Relaxed structures from a DFT study of the aqueous cleavage of the Si-N bond of Si(OH)3-N(SiH3)2 (a cluster model of silicon nitride) by HF with HCl; 3 further explicit waters, its parts already together

They can include metastable forms and fragments. Learned potentials proposed many of the starting structures.

The reactants' complex (1 Cl, 1 F, 17 H, 1 N, 6 O and 3 Si atoms, singlet), relaxed in B3LYP-D4 in a continuum of water:
29
pbc="F F F"
O 0.368 0.636 -0.941
Si 1.088 1.016 0.481
O -0.114 1.533 1.488
O 2.17 2.197 0.162
N 1.781 -0.398 1.141
Si 3.138 -1.192 0.366
Si 1.089 -1.14 2.571
F -2.86 -1.133 0.392
Cl -1.818 2.359 -2.209
O -2.656 1.208 0.569
O -2.248 -0.509 -3.394
O -1.08 -1.499 -1.378
H -0.234 1.289 -1.393
H 0.074 2.133 2.226
H -2.159 0.448 -3.157
H 4.318 -1.219 1.265
H 3.469 -0.44 -0.866
H 2.788 -2.59 0.014
H 1.145 -0.228 3.737
H 1.909 -2.344 2.854
H -0.318 -1.549 2.345
H -2.782 -0.025 0.48
H 2.78 2.492 0.856
H -2.521 1.58 -0.342
H -1.792 1.371 1.027
H -1.768 -0.615 -4.231
H -1.552 -1.178 -2.249
H -0.428 -0.757 -1.166
H -1.786 -1.45 -0.652

The products' complex (1 Cl, 1 F, 17 H, 1 N, 6 O and 3 Si atoms, singlet), relaxed in B3LYP-D4 in a continuum of water:
29
pbc="F F F"
O 2.956 0.45 -0.116
Si 2.076 0.014 -1.405
O 0.604 0.705 -1.422
O 1.922 -1.586 -1.637
N -1.552 -0.854 -0.619
Si -2.598 0.024 0.594
Si -2.322 -1.648 -2.072
F 2.92 0.524 -2.673
Cl 0.381 -2.88 0.737
O 0.48 1.99 2.489
O 0.061 2.834 -0.05
O 1.78 -0.437 2.149
H 0.922 1.112 2.421
H 0.443 1.574 -0.923
H -0.992 -1.592 -0.105
H -3.041 1.263 -0.071
H -1.745 0.271 1.768
H -3.722 -0.887 0.886
H -3.091 -2.791 -1.547
H -1.211 -2.057 -2.95
H -3.188 -0.623 -2.685
H 0.645 3.587 -0.227
H 1.106 2.548 2.975
H 0.236 2.579 0.895
H 1.296 -1.239 1.835
H 2.615 0.167 0.773
H -0.797 -0.197 -0.959
H 1.467 -2.107 -0.931
H 2.348 -0.742 2.873

An intermediate (1 Cl, 1 F, 17 H, 1 N, 6 O and 3 Si atoms, singlet), relaxed in B3LYP-D4 in a continuum of water:
29
pbc="F F F"
O 2.263 1.108 1.354
Si 1.243 -0.094 0.834
O 1.458 -0.813 -0.666
O -0.159 -0.432 1.654
N 0.327 1.414 -0.207
Si 1.107 1.735 -1.805
Si 0.117 2.914 0.781
F 2.078 -1.313 1.652
Cl -2.8 0.681 0.432
O -0.554 -1.897 -2.192
O -2.386 -2.159 -0.466
O -1.053 -3.004 1.535
H 2.948 0.824 1.977
H 2.067 -1.569 -0.663
H -0.657 -2.124 1.755
H 2.57 1.652 -1.663
H 0.563 0.804 -2.809
H 0.734 3.124 -2.176
H -0.162 2.556 2.183
H 1.345 3.72 0.642
H -1.024 3.657 0.203
H -1.903 -2.578 0.349
H -0.79 -1.276 -2.899
H -0.638 1.083 -0.398
H 0.176 -1.459 -1.69
H -2.615 -1.216 -0.186
H -1.666 -2.062 -1.213
H -1.008 -0.017 1.375
H -1.579 -3.261 2.308
